Relaxed structures from a DFT study of interstitial O in amorphous InGaZnO4 of low density (5.24 g/cm³)

They can include metastable forms and reference structures, such as a clean host or a free molecule. Learned potentials proposed many of the starting structures, and made any amorphous part.

A periodic cell (24 Ga, 24 In, 97 O and 24 Zn atoms, charge -2), relaxed in r2SCAN:
169
Lattice="13.4297 0 0 0 13.4297 0 0 0 13.4297" pbc="T T T"
In 7.526 5.178 0.133
Zn 4.104 6.095 0.171
O 4.077 2.392 0.253
O 7.023 1.81 0.513
O 8.702 9.788 0.539
O 12.561 2.485 0.687
O 11.38 8.04 0.747
O 10.025 1.517 1.043
Ga 9.665 11.231 1.11
O 2.149 0.134 1.317
O 8.558 6.452 1.34
O 1.77 3.134 1.517
Ga 4.962 10.758 1.53
O 5.228 12.693 1.548
In 9.517 8.208 1.562
In 13.298 8.127 1.69
O 12.614 13.187 1.663
O 3.744 5.256 1.81
O 7.583 4.046 1.934
In 0.611 1.332 2.01
Ga 3.559 3.419 2.103
Ga 6.652 2.532 2.234
O 3.286 10.628 2.164
O 8.673 12.306 2.221
In 11.235 2.85 2.28
O 10.811 10.551 2.394
O 1.732 7.699 2.545
Zn 9.399 0.534 2.647
Zn 3.087 12.541 2.567
Zn 8.928 5.166 2.779
O 6.296 10.538 2.789
Zn 12.494 11.568 2.785
O 10.844 4.756 2.87
O 0.154 9.882 2.933
O 5.009 2.665 2.972
In 6.759 12.644 2.971
O 7.601 1.25 3.162
Zn 2.183 9.471 3.232
O 12.145 7.36 3.342
In 2.454 5.964 3.355
O 8.834 8.465 3.486
O 12.875 2.342 3.579
O 0.483 5.018 3.709
O 1.793 1.521 3.873
O 10.374 1.581 3.855
O 2.942 3.937 3.948
Ga 12.143 5.604 3.891
Zn 9.756 10.188 3.946
Ga 1.155 3.277 4.223
Ga 6.677 9.735 4.364
O 3.119 12.525 4.447
O 8.201 5.513 4.533
O 12.337 12.658 4.476
Ga 11.965 1.017 4.622
O 6.303 7.971 4.647
Ga 8.062 7.316 4.726
In 12.772 8.776 4.722
Zn 4.461 3.217 5.013
O 6.599 12.987 4.97
Zn 7.875 1.084 5.074
O 3.413 6.559 5.098
O 2.99 9.346 5.146
O 8.177 10.63 5.093
Ga 2.57 0.629 5.273
O 11.109 9.858 5.368
Zn 4.549 8.128 5.516
Zn 3.712 11.146 5.582
O 6.526 2.513 5.667
O 11.864 5.58 5.712
O 5.545 10.444 5.717
O 0.425 10.259 5.83
O 4.047 1.53 5.909
O 1.021 3.587 6.04
In 7.735 4.124 6.023
O 0.564 7.573 6.015
O 8.849 7.942 6.246
In 12.281 11.572 6.262
Ga 6.884 11.678 6.262
O 11.93 1.441 6.394
Ga 1.661 9.054 6.452
In 0.33 5.508 6.59
O 1.404 0.618 6.682
O 8.605 0.612 6.728
Ga 5.623 1.185 6.749
O 9.53 3.583 6.798
O 4.552 4.372 6.833
Ga 3.457 5.829 6.76
In 9.513 9.887 6.832
Zn 10.109 1.788 7.019
Zn 10.951 4.732 7.2
O 7.298 5.589 7.347
O 10.451 11.713 7.255
In 0.17 2.262 7.369
O 3.134 11.709 7.445
O 5.886 12.87 7.399
O 4.51 7.339 7.468
O 7.843 10.95 7.784
O 1.992 5.755 7.855
In 8.816 6.903 8.01
O 12.693 4.161 8.095
Ga 5.911 6.405 8.186
O 2.134 8.946 8.198
O 13.061 11.922 8.168
Ga 4.718 11.793 8.33
In 1.508 12.745 8.312
In 9.018 12.764 8.379
O 5.635 1.951 8.451
Zn 4.653 3.612 8.622
O 9.704 8.808 8.675
O 5.307 10.12 8.747
O 10.462 0.984 8.813
O 10.474 5.951 8.754
Zn 11.986 13.312 8.81
Zn 1.336 7.33 8.901
O 7.121 7.582 9.039
O 0.164 1.12 9.088
In 3.862 8.772 9.403
In 7.231 9.638 9.423
O 13.032 6.915 9.465
O 5.294 5.474 9.637
In 11.206 7.835 9.655
Ga 5.918 0.761 9.817
O 7.533 13.353 9.796
O 4.626 12.8 9.87
In 12.393 4.981 10.004
O 3.581 3.534 10.237
O 9.873 12.146 10.312
Zn 3.331 5.447 10.366
O 2.65 7.248 10.374
O 1.783 12.717 10.401
Zn 10.494 1.753 10.518
O 10.821 3.693 10.813
Zn 0.664 0.889 10.918
Zn 6.424 6.568 10.928
O 5.428 8.269 10.944
O 8.22 9.981 11.131
O 3.469 10.243 11.116
Ga 3.359 12.091 11.074
O 11.427 9.087 11.303
Zn 10.142 10.535 11.346
Ga 8.545 12.937 11.327
O 5.814 1.618 11.438
O 11.13 6.318 11.501
O 12.141 1.07 11.614
O 0.004 4.233 11.643
Ga 9.741 5.024 11.582
O 8.135 5.901 11.565
O 9.189 1.187 11.832
In 4.761 3.349 11.928
Zn 1.934 7.226 12.245
O 1.634 1.761 12.3
Zn 12.168 2.961 12.285
Ga 4.426 9.101 12.266
O 2.736 5.265 12.358
Ga 11.921 7.737 12.475
O 7.366 12.378 12.612
O 3.895 13.026 12.565
O 5.638 5.145 12.667
Zn 7.316 10.378 12.754
In 1.493 3.75 12.975
O 9.196 3.92 13.027
O 0.254 7.606 13.041
O 10.414 11.943 13.033
In 5.847 0.252 13.12
O 3.503 7.884 13.227
Ga 2.905 0.954 13.326
Ga 8.721 2.158 13.301
In 11.504 0.249 13.417
O 5.513 10.074 13.378

A periodic cell (24 Ga, 24 In, 97 O and 24 Zn atoms, charge -2), relaxed in HSE06:
169
Lattice="13.4297 0 0 0 13.4297 0 0 0 13.4297" pbc="T T T"
In 11.518 0.243 0.011
In 7.527 5.171 0.119
O 4.075 2.406 0.248
Zn 4.11 6.101 0.187
O 7.021 1.782 0.514
O 8.721 9.789 0.534
O 12.553 2.465 0.719
O 11.355 8.024 0.755
O 10.03 1.536 1.023
Ga 9.682 11.232 1.111
O 2.161 0.153 1.325
O 8.521 6.441 1.339
O 1.78 3.129 1.482
In 9.481 8.184 1.531
Ga 4.974 10.749 1.536
O 5.25 12.677 1.543
In 13.273 8.129 1.7
O 12.645 13.187 1.663
O 3.724 5.269 1.823
O 7.611 4.012 1.899
In 0.618 1.345 2.01
Ga 3.55 3.436 2.103
Ga 6.651 2.527 2.225
O 3.299 10.62 2.168
O 8.657 12.334 2.155
In 11.242 2.836 2.302
O 10.803 10.585 2.418
O 1.709 7.684 2.531
Zn 9.369 0.563 2.614
Zn 3.071 12.523 2.568
Zn 8.909 5.152 2.783
O 6.298 10.529 2.797
Zn 12.494 11.574 2.799
O 10.831 4.732 2.89
O 0.142 9.865 2.939
O 5.017 2.713 2.966
In 6.778 12.628 2.956
O 7.581 1.248 3.167
Zn 2.177 9.452 3.212
In 2.42 5.956 3.345
O 12.159 7.344 3.352
O 8.876 8.408 3.472
O 12.875 2.323 3.59
O 0.465 4.998 3.68
O 10.388 1.552 3.84
O 1.782 1.526 3.879
O 2.918 3.934 3.937
Ga 12.136 5.591 3.898
Zn 9.763 10.127 3.952
Ga 1.139 3.276 4.23
Ga 6.648 9.751 4.387
O 8.156 5.506 4.532
O 3.094 12.525 4.451
O 12.345 12.646 4.507
Ga 11.965 1.002 4.633
O 6.292 7.982 4.622
Ga 8.044 7.314 4.712
In 12.768 8.757 4.726
O 6.638 12.948 4.944
Zn 4.443 3.232 5.003
Zn 7.856 1.068 5.089
O 3.387 6.529 5.08
O 2.979 9.334 5.145
O 8.177 10.591 5.099
Ga 2.574 0.638 5.269
O 11.107 9.821 5.382
Zn 4.528 8.089 5.481
Zn 3.689 11.139 5.585
O 6.562 2.51 5.715
O 11.868 5.567 5.719
O 5.537 10.467 5.729
O 0.406 10.228 5.841
O 4.067 1.532 5.872
O 1 3.603 6.04
In 7.746 4.135 6.043
O 0.556 7.558 6.01
O 8.813 7.934 6.241
In 12.268 11.534 6.266
Ga 6.889 11.683 6.265
O 11.942 1.447 6.399
Ga 1.651 9.033 6.449
In 0.316 5.51 6.61
O 8.651 0.562 6.71
O 1.454 0.667 6.712
Ga 5.604 1.225 6.777
O 9.536 3.579 6.789
O 4.534 4.363 6.843
Ga 3.45 5.823 6.752
In 9.502 9.868 6.832
Zn 10.109 1.783 7.028
Zn 10.952 4.731 7.223
O 10.458 11.666 7.274
In 0.176 2.273 7.366
O 7.304 5.58 7.378
O 4.515 7.322 7.424
O 3.126 11.723 7.449
O 5.875 12.895 7.374
O 1.986 5.76 7.839
O 7.836 10.946 7.785
In 8.816 6.916 8.006
O 12.698 4.16 8.114
O 13.077 11.956 8.132
Ga 5.91 6.427 8.17
O 2.133 8.934 8.192
Ga 4.714 11.821 8.313
In 1.514 12.765 8.305
In 9.039 12.748 8.373
O 5.601 1.962 8.478
O 9.758 8.777 8.639
Zn 4.648 3.644 8.655
O 10.461 0.977 8.826
O 10.443 5.943 8.767
O 5.277 10.145 8.752
Zn 12.011 13.349 8.777
Zn 1.351 7.312 8.919
O 7.122 7.615 9.013
O 0.172 1.143 9.088
O 13.029 6.883 9.446
In 3.826 8.825 9.429
In 7.186 9.663 9.42
O 5.309 5.521 9.639
In 11.219 7.806 9.651
Ga 5.92 0.76 9.82
O 7.533 13.36 9.759
O 4.624 12.809 9.862
In 12.416 4.963 10.024
O 3.627 3.578 10.305
O 9.843 12.135 10.311
Zn 3.398 5.502 10.448
O 2.656 7.29 10.393
O 1.786 12.72 10.386
Zn 10.504 1.757 10.532
O 10.838 3.701 10.821
Zn 0.66 0.883 10.923
Zn 6.483 6.637 10.876
O 5.427 8.305 10.93
O 8.209 9.939 11.108
O 3.469 10.265 11.135
Ga 3.359 12.112 11.073
O 11.418 9.071 11.285
Zn 10.132 10.523 11.323
Ga 8.528 12.959 11.297
O 5.842 1.592 11.449
O 11.14 6.318 11.508
O 12.14 1.073 11.644
Ga 9.744 5.032 11.563
O 8.143 5.92 11.564
O 0.016 4.223 11.659
O 9.164 1.196 11.816
In 4.829 3.319 11.951
O 1.651 1.764 12.289
Zn 12.187 2.959 12.319
Zn 1.931 7.273 12.283
Ga 4.44 9.117 12.271
O 2.702 5.331 12.384
Ga 11.908 7.75 12.483
O 7.355 12.365 12.562
O 3.9 13.046 12.559
O 5.637 5.113 12.704
Zn 7.334 10.373 12.743
In 1.545 3.75 12.94
O 9.16 3.916 12.978
O 10.45 11.941 13.048
In 5.859 0.222 13.122
O 0.236 7.661 13.055
O 3.53 7.901 13.233
Ga 2.912 0.967 13.332
Ga 8.712 2.158 13.292
O 5.528 10.075 13.384

A periodic cell (24 Ga, 24 In, 96 O and 24 Zn atoms), relaxed in r2SCAN:
168
Lattice="13.4297 0 0 0 13.4297 0 0 0 13.4297" pbc="T T T"
O 5.444 9.892 0.005
Zn 4.145 6.024 0.117
In 7.783 5.257 0.171
O 6.874 1.996 0.309
O 8.851 9.831 0.288
O 4.1 2.078 0.415
O 12.389 2.342 0.722
O 11.311 7.877 0.784
O 9.883 1.496 1.069
Ga 9.653 11.287 1.102
O 1.913 13.381 1.263
O 1.709 2.861 1.383
O 3.17 5.074 1.428
O 8.516 6.563 1.523
Ga 4.89 10.724 1.534
O 5.149 12.649 1.549
In 9.512 8.33 1.629
In 13.202 8.132 1.722
O 12.407 13.127 1.708
O 7.984 3.871 1.859
In 0.448 1.224 2.03
Ga 3.439 3.298 2.059
O 3.213 10.543 2.146
Ga 6.708 2.622 2.157
In 11.077 2.812 2.319
O 10.746 10.42 2.324
O 8.625 12.184 2.327
O 1.635 7.678 2.534
Zn 2.881 12.419 2.541
Zn 9.307 0.469 2.613
O 6.256 10.559 2.771
Zn 12.422 11.519 2.805
O 5.104 3.044 2.88
O 10.812 4.723 2.916
Zn 8.94 5.203 2.883
O 7.483 1.195 3.007
O 0.085 9.871 2.956
In 6.64 12.659 3.017
In 2.314 5.9 3.257
Zn 2.125 9.415 3.257
O 12.053 7.35 3.384
O 8.655 8.621 3.498
O 12.702 2.256 3.609
O 0.382 4.949 3.623
O 1.673 1.482 3.836
O 2.838 3.881 3.816
Ga 12.085 5.589 3.924
Zn 9.693 10.335 3.929
O 10.142 1.52 3.979
Ga 1.045 3.233 4.177
Ga 6.704 9.738 4.324
O 3.045 12.494 4.413
O 12.175 12.63 4.493
O 8.162 5.549 4.595
Ga 11.797 0.983 4.702
Ga 8.012 7.354 4.718
O 6.258 7.992 4.653
In 12.713 8.76 4.744
Zn 4.491 3.292 4.843
Zn 8.122 1.156 4.978
O 3.353 6.534 4.973
O 6.607 13.159 5.023
O 2.969 9.333 5.135
O 8.155 10.726 5.084
Ga 2.594 0.654 5.199
O 11.052 9.892 5.327
Zn 4.494 8.084 5.425
O 4.163 1.521 5.604
O 6.721 2.475 5.623
O 5.556 10.52 5.643
Zn 3.701 11.137 5.554
O 11.826 5.563 5.75
O 0.389 10.236 5.82
O 0.97 3.598 5.977
O 0.539 7.565 5.993
In 7.77 4.145 6.087
O 8.821 7.954 6.243
Ga 6.882 11.732 6.209
In 12.256 11.544 6.273
Ga 1.636 9.044 6.435
Ga 5.702 1.069 6.478
O 11.919 1.38 6.496
O 4.592 4.389 6.508
In 0.31 5.516 6.579
O 8.716 0.527 6.684
O 1.569 0.71 6.714
Ga 3.468 5.826 6.655
In 9.51 9.888 6.805
O 9.548 3.584 6.921
Zn 10.089 1.786 7.163
In 0.222 2.284 7.349
Zn 10.967 4.751 7.312
O 10.507 11.619 7.428
O 5.898 12.851 7.406
O 7.241 5.527 7.482
O 4.506 7.297 7.454
O 3.19 11.613 7.451
O 7.852 10.998 7.707
O 2.017 5.728 7.758
In 8.743 6.91 8.002
O 12.745 4.192 8.138
O 13.149 11.986 8.085
Zn 4.986 3.65 8.22
O 2.131 8.911 8.172
O 5.465 1.869 8.26
Ga 5.874 6.419 8.32
Ga 4.782 11.721 8.328
In 1.606 12.747 8.264
In 8.989 12.742 8.383
Zn 12.084 13.409 8.642
O 9.587 8.832 8.715
O 10.377 5.98 8.819
Zn 1.37 7.25 8.842
O 5.43 10.096 8.869
O 10.44 0.828 8.953
O 0.217 1.168 9.073
O 7.067 7.645 9.065
In 3.857 8.812 9.334
O 5.076 5.147 9.405
O 13.015 6.954 9.391
In 7.518 9.834 9.39
O 7.528 0.173 9.742
Ga 5.809 0.788 9.706
In 11.158 7.829 9.655
O 4.632 12.742 9.865
In 12.58 5.007 10.069
O 2.537 7.312 10.417
O 9.074 11.549 10.374
O 1.789 12.636 10.357
Zn 10.574 1.765 10.584
Zn 3.93 5.989 10.694
O 10.995 3.683 10.782
Zn 0.676 0.799 10.895
O 5.135 7.746 11.009
Zn 7.108 7.411 11.075
O 3.511 10.142 11.115
Ga 3.357 12.015 11.056
O 7.736 9.259 11.323
Ga 8.332 12.977 11.306
O 5.569 1.601 11.352
O 11.232 9.04 11.35
Ga 9.845 5.017 11.452
O 11.254 6.275 11.474
O 12.203 1.086 11.629
O 8.297 6.016 11.612
Zn 9.892 10.367 11.712
O 0.171 4.339 11.782
O 9.224 1.091 11.865
O 3.438 4.583 11.981
Zn 1.773 7.647 12.137
O 1.734 1.758 12.163
Zn 12.37 2.973 12.332
Ga 4.396 8.944 12.27
In 5.093 3.284 12.39
Ga 11.842 7.731 12.498
O 7.165 12.358 12.58
O 3.784 12.893 12.599
O 9.234 3.887 12.838
Zn 7.199 10.388 12.798
In 1.771 3.741 12.925
O 0.181 7.803 13.034
O 10.345 12.004 13.004
In 5.669 0.263 13.152
O 5.801 5.051 13.167
O 3.385 7.738 13.207
Ga 2.756 0.823 13.347
Ga 8.679 2.186 13.261
In 11.429 0.317 13.412
